Relaxed surfaces of LaNiGaGe2 (I4mm)

Miller indices refer to the conventional cell with roughly a = 4.3 Å, c = 10.0 Å. A slab's termination, or an adsorbate's site, needn't be the most stable one. Unless it was free, the lattice is the bulk crystal's, which may come from another functional.

A (112) slab (6 Ga, 12 Ge, 6 La and 6 Ni atoms), relaxed in r2SCAN with the first 10 atoms held:
30
Lattice="5.8043 0 0 0 6.1655 0 0 0 29.9562" pbc="T T F"
Ni 5.412 0 13.044
Ge 3.777 1.541 13.838
La 0.893 3.083 13.849
Ge 3.777 4.624 13.838
Ga 1.612 0 14.3
Ni 3.775 3.083 15.656
La 5.06 0 16.461
Ge 2.14 1.541 16.45
Ge 2.14 4.624 16.45
Ga 5.779 3.083 16.912
Ni 2.715 0 8.429
Ge 1.181 1.728 8.598
Ge 1.181 4.437 8.598
Ga 5.041 0 8.651
La 4.073 3.083 8.743
Ni 1.183 3.083 10.602
La 2.526 0 11.168
Ge 5.389 1.506 11.204
Ge 5.389 4.66 11.204
Ga 3.251 3.083 11.708
Ni 2.117 0 18.284
La 3.436 3.083 18.977
Ge 0.476 1.545 19.074
Ge 0.476 4.621 19.074
Ga 4.117 0 19.601
Ni 0.554 3.083 20.909
La 1.772 0 21.597
Ge 4.68 1.562 21.736
Ge 4.68 4.604 21.736
Ga 2.624 3.083 22.071

A (100) slab (6 Ga, 12 Ge, 6 La and 6 Ni atoms), relaxed in r2SCAN:
30
Lattice="4.3597 0 0 0 9.836 0 0 0 26.5392" pbc="T T F"
Ga 0 5.872 7.733
Ge 2.18 7.427 7.713
Ge 2.18 2.488 7.787
La 0 9.817 7.929
Ni 0 3.46 8.054
Ga 2.18 0.831 9.953
Ge 0 2.379 10.045
La 2.18 4.938 9.957
Ge 0 7.352 10.009
Ni 2.18 8.306 10.013
Ge 2.18 2.389 12.187
Ni 0 3.357 12.197
Ga 0 5.728 12.176
Ge 2.18 7.328 12.166
La 0 9.809 12.194
La 2.18 4.891 14.345
Ni 2.18 8.275 14.343
Ga 2.18 0.81 14.363
Ge 0 2.41 14.373
Ge 0 7.307 14.352
Ge 2.18 2.434 16.53
Ni 0 3.388 16.526
Ge 2.18 7.297 16.495
La 0 0.02 16.582
Ga 0 5.749 16.586
Ni 2.18 8.378 18.485
La 2.18 4.899 18.611
Ga 2.18 0.954 18.806
Ge 0 2.509 18.826
Ge 0 7.406 18.752

A (111) slab (7 Ga, 14 Ge, 7 La and 7 Ni atoms), relaxed in r2SCAN with the first 12 atoms held:
35
Lattice="6.1655 0 0 -3.0828 10.3078 0 0 0 25.6476" pbc="T T F"
La 0 3.771 11.215
Ga 3.083 4.581 11.469
Ge 1.541 0.944 11.944
Ge 4.624 0.944 11.944
Ni 0 7.017 12.232
La 3.083 8.464 12.686
Ga 0 9.274 12.94
Ge -1.541 5.637 13.415
Ge 1.541 5.637 13.415
Ni 0 1.402 13.703
La 3.083 2.849 14.157
Ga 0 3.659 14.411
Ni 0 3.359 8.376
Ga 0 5.671 8.439
La 3.083 4.729 8.457
Ge 1.748 1.929 8.934
Ge 4.418 1.929 8.934
Ga 0 0.092 9.525
Ni 3.083 8.09 9.837
La 0 9.397 9.843
Ge -1.461 6.574 10.409
Ge 1.461 6.574 10.409
Ni 3.083 2.337 10.885
Ge 1.522 0.043 14.917
Ge 4.643 0.043 14.917
Ni 3.083 6.061 15.14
La 0 7.607 15.668
Ga 3.083 8.172 16.064
Ge 1.537 4.789 16.383
Ge 4.628 4.789 16.383
Ni 3.083 0.693 16.601
La 0 2.139 17.045
Ga 3.083 2.935 17.341
Ge -1.725 9.654 17.594
Ge 1.725 9.654 17.594
